Relaxed point defects in AgZn2As2O8 (P-1)

Each is one defect in a periodic cell, named by the atoms that it adds and removes. Nearby atoms may have rearranged, and its site needn't be the most stable one. Unless it was free, the lattice is the bulk crystal's, which may come from another functional.

One Zn vacancy (Ag8As16O64Zn15), relaxed in r2SCAN:
103
Lattice="-4.2319 -10.0211 0.0447 1.5897 -22.1382 -6.127 6.6535 -7.7236 6.3918" pbc="T T T"
Ag 1.609 -22.075 -6.049
O 0.427 -28.575 -5.076
O 2.615 -23.693 -4.945
As 1.049 -18.477 -4.801
As -0.957 -23.544 -4.677
O 1.003 -20.006 -4.187
Zn 1.593 -25.213 -4.108
O -0.332 -24.906 -3.942
O 1.406 -17.157 -3.811
O 0.499 -32.256 -3.681
O 2.346 -27.03 -3.733
O -0.771 -22.178 -3.705
O 1.26 -15.088 -2.261
O 2.229 -24.97 -2.173
O -0.984 -20.069 -2.154
O 0.8 -12.367 -2.174
O 0.071 -29.939 -2.114
O -1.296 -17.321 -2.086
O 4.924 -27.189 -1.983
O 1.81 -22.227 -2.005
O 2.891 -32.158 -1.903
Zn 0.936 -31.655 -1.895
O -0.254 -27.192 -1.913
Zn -3.207 -16.902 -1.87
Zn -1.087 -11.878 -1.895
Zn 3.01 -26.808 -1.818
Zn -0.113 -21.843 -1.779
Zn 2.051 -16.888 -1.829
As 1.457 -13.658 -1.358
As -0.692 -18.647 -1.274
As 3.433 -33.55 -1.19
As 0.35 -28.582 -1.198
As 5.57 -28.509 -1.197
As 2.429 -23.566 -1.247
O -2.177 -13.424 -1.057
O -0.017 -8.411 -1.09
O -1.114 -23.431 -0.99
O 4.12 -23.321 -0.952
O 0.988 -18.424 -1.019
O 2.029 -28.312 -0.889
O -0.74 -11.179 -0.001
O 1.365 -6.072 -0.012
O 3.421 -25.936 0.122
O 5.527 -21.04 0.134
O 2.373 -16.116 0.107
Ag -1.113 -14.967 0.137
O 0.674 -13.88 0.135
Ag 0.962 -9.952 0.136
O -2.468 -8.887 0.105
O -0.433 -3.869 0.052
O 4.427 -36.004 0.219
O 6.511 -30.992 0.235
Ag -0.087 -25.003 0.177
Ag 5.069 -24.773 0.15
O 1.642 -23.802 0.248
O 0.254 -21.078 0.151
Ag 2.042 -19.948 0.176
O -1.487 -18.83 0.227
Ag 6.123 -34.851 0.282
O 2.592 -33.785 0.303
Ag 3.04 -29.883 0.275
O 4.825 -28.739 0.319
O 3.788 -18.769 0.273
O 5.997 -26.193 1.173
O 3.057 -21.52 1.329
O -0.09 -16.551 1.309
O 5.245 -16.504 1.301
O 2.015 -11.543 1.28
O 4.037 -31.525 1.377
As 0.498 -6.283 1.448
As -1.512 -11.416 1.518
As 4.726 -21.272 1.622
As 1.579 -16.319 1.6
As 3.676 -11.283 1.593
As 2.668 -26.256 1.662
Zn 0.963 -13.107 2.057
O -0.984 -12.886 2.149
Zn 3.041 -8.049 2.093
Zn 5.34 -28.001 2.211
Zn 1.99 -23.052 2.166
Zn 7.246 -23.013 2.245
Zn 4.146 -18.039 2.156
O 1.11 -7.613 2.247
O 3.375 -27.572 2.379
O 5.337 -22.626 2.391
O 2.227 -17.619 2.415
O 4.323 -12.603 2.383
O 1.806 -14.884 2.486
O 3.855 -9.875 2.529
O 2.872 -24.838 2.562
O 4.937 -19.882 2.567
O 4.81 -17.783 4.044
O 1.604 -12.813 4.026
O 3.718 -7.785 4.021
O 2.604 -22.819 4.102
O 2.189 -20.076 4.208
O 4.367 -15.053 4.194
Zn 2.474 -14.647 4.376
Zn 4.546 -9.573 4.433
As 2.832 -21.398 4.986
As 4.962 -16.389 5.016
O 1.419 -16.15 5.252
O 3.52 -11.225 5.321
